Relaxed structures from a DFT study of one Sb atom on free-standing monolayer 1H-WSe2 with a vacancy of one W and all its six Se neighbours

They can include metastable forms and reference structures, such as a clean host or a free molecule. Learned potentials proposed many of the starting structures, and made any amorphous part.

A slab (SbSe48W26, net moment 1 μB), relaxed in r2SCAN+rVV10:
75
Lattice="14.8463 8.5715 0 -14.8463 8.5715 0 0 0 17" pbc="T T F"
Se 3.036 1.753 6.849
Se -1.587 4.606 6.848
Se 1.599 4.622 6.846
Se -4.91 4.707 6.848
Se 4.91 4.706 6.85
Se -8.264 4.773 6.842
Se 8.258 4.769 6.841
Se -10.045 7.647 6.846
Se -6.626 7.618 6.849
Se -3.282 7.586 6.85
Se 0.001 7.601 6.842
Se 3.284 7.597 6.849
Se 6.621 7.622 6.849
Se 10.037 7.643 6.848
Se -8.316 10.472 6.85
Se -4.936 10.496 6.849
Se 1.62 10.539 6.848
Se 4.928 10.509 6.85
Se -3.21 13.444 6.848
Se 3.195 13.467 6.848
Se 11.797 10.327 6.858
Se -1.622 10.535 6.851
Se 8.312 10.473 6.851
Se -0.005 13.626 6.858
Sb 0.086 0.052 8.5
W -1.355 2.715 8.5
W 1.37 2.733 8.5
W -4.84 2.797 8.5
W 4.835 2.793 8.5
W -3.255 5.642 8.5
W -9.946 5.747 8.5
W -6.591 5.696 8.5
W 0.003 5.657 8.5
W 3.259 5.654 8.5
W 6.589 5.698 8.5
W 9.939 5.739 8.5
W -11.795 8.393 8.5
W 11.774 8.4 8.5
W -8.321 8.568 8.5
W -4.947 8.567 8.5
W -1.637 8.583 8.5
W 1.637 8.588 8.5
W 4.945 8.577 8.5
W 8.315 8.567 8.5
W -6.618 11.43 8.5
W 6.614 11.435 8.5
W -3.27 11.49 8.5
W 3.258 11.504 8.5
W 0.002 11.555 8.5
W -1.686 14.57 8.5
W 1.674 14.613 8.5
Se 11.797 10.327 10.142
Se -1.621 10.535 10.149
Se 8.312 10.473 10.149
Se -0.005 13.626 10.142
Se 3.035 1.753 10.151
Se -1.587 4.606 10.152
Se 1.599 4.621 10.154
Se -4.91 4.707 10.152
Se 4.91 4.706 10.15
Se -8.264 4.773 10.158
Se 8.258 4.769 10.159
Se -10.045 7.647 10.154
Se -6.626 7.618 10.151
Se -3.282 7.586 10.15
Se 0.001 7.601 10.158
Se 3.284 7.597 10.151
Se 6.621 7.622 10.151
Se 10.037 7.643 10.152
Se -8.316 10.472 10.15
Se -4.936 10.496 10.151
Se 1.62 10.539 10.152
Se 4.928 10.509 10.15
Se -3.21 13.444 10.152
Se 3.195 13.467 10.152

A slab (SbSe48W26, net moment 1 μB), relaxed in r2SCAN+rVV10:
75
Lattice="14.8463 8.5715 0 -14.8463 8.5715 0 0 0 17" pbc="T T F"
Se -3.038 1.754 6.849
Se -1.601 4.622 6.845
Se 1.584 4.606 6.848
Se -4.911 4.707 6.85
Se 4.908 4.707 6.848
Se -8.259 4.768 6.841
Se 8.262 4.773 6.842
Se -10.038 7.643 6.848
Se -6.622 7.622 6.849
Se -3.286 7.597 6.849
Se -0.003 7.601 6.842
Se 3.28 7.586 6.85
Se 6.624 7.618 6.849
Se 10.043 7.648 6.845
Se -1.622 10.539 6.848
Se 4.934 10.496 6.849
Se 8.314 10.472 6.85
Se 3.209 13.444 6.848
Se -3.196 13.468 6.848
Se -11.799 10.326 6.858
Se -8.313 10.473 6.851
Se -4.929 10.509 6.85
Se 1.62 10.534 6.851
Se 0.004 13.625 6.858
Sb -0.091 0.052 8.501
W -1.372 2.735 8.5
W 1.352 2.715 8.5
W -4.837 2.793 8.5
W 4.837 2.797 8.5
W 3.253 5.642 8.5
W -9.94 5.739 8.5
W -6.59 5.698 8.5
W -3.26 5.654 8.5
W -0.005 5.657 8.5
W 6.589 5.696 8.5
W 9.944 5.747 8.5
W -11.775 8.398 8.5
W 11.792 8.393 8.5
W -8.316 8.567 8.5
W -4.946 8.577 8.5
W -1.638 8.588 8.5
W 1.635 8.583 8.5
W 4.945 8.566 8.5
W 8.319 8.568 8.5
W -6.615 11.436 8.5
W 6.616 11.43 8.5
W -3.26 11.505 8.5
W 3.269 11.49 8.5
W -0.004 11.554 8.5
W -1.674 14.614 8.5
W 1.685 14.569 8.5
Se -11.799 10.326 10.142
Se -8.314 10.473 10.149
Se 1.62 10.534 10.149
Se 0.004 13.625 10.142
Se -3.038 1.754 10.151
Se -1.601 4.622 10.155
Se 1.585 4.606 10.152
Se -4.911 4.706 10.15
Se 4.908 4.706 10.152
Se -8.259 4.768 10.159
Se 8.262 4.773 10.158
Se -10.038 7.642 10.152
Se -6.623 7.622 10.151
Se -3.286 7.597 10.151
Se -0.003 7.601 10.158
Se 3.28 7.586 10.15
Se 6.624 7.618 10.151
Se 10.043 7.648 10.154
Se -4.929 10.509 10.15
Se -1.622 10.539 10.153
Se 4.934 10.496 10.151
Se 8.315 10.471 10.15
Se 3.209 13.444 10.152
Se -3.196 13.468 10.152
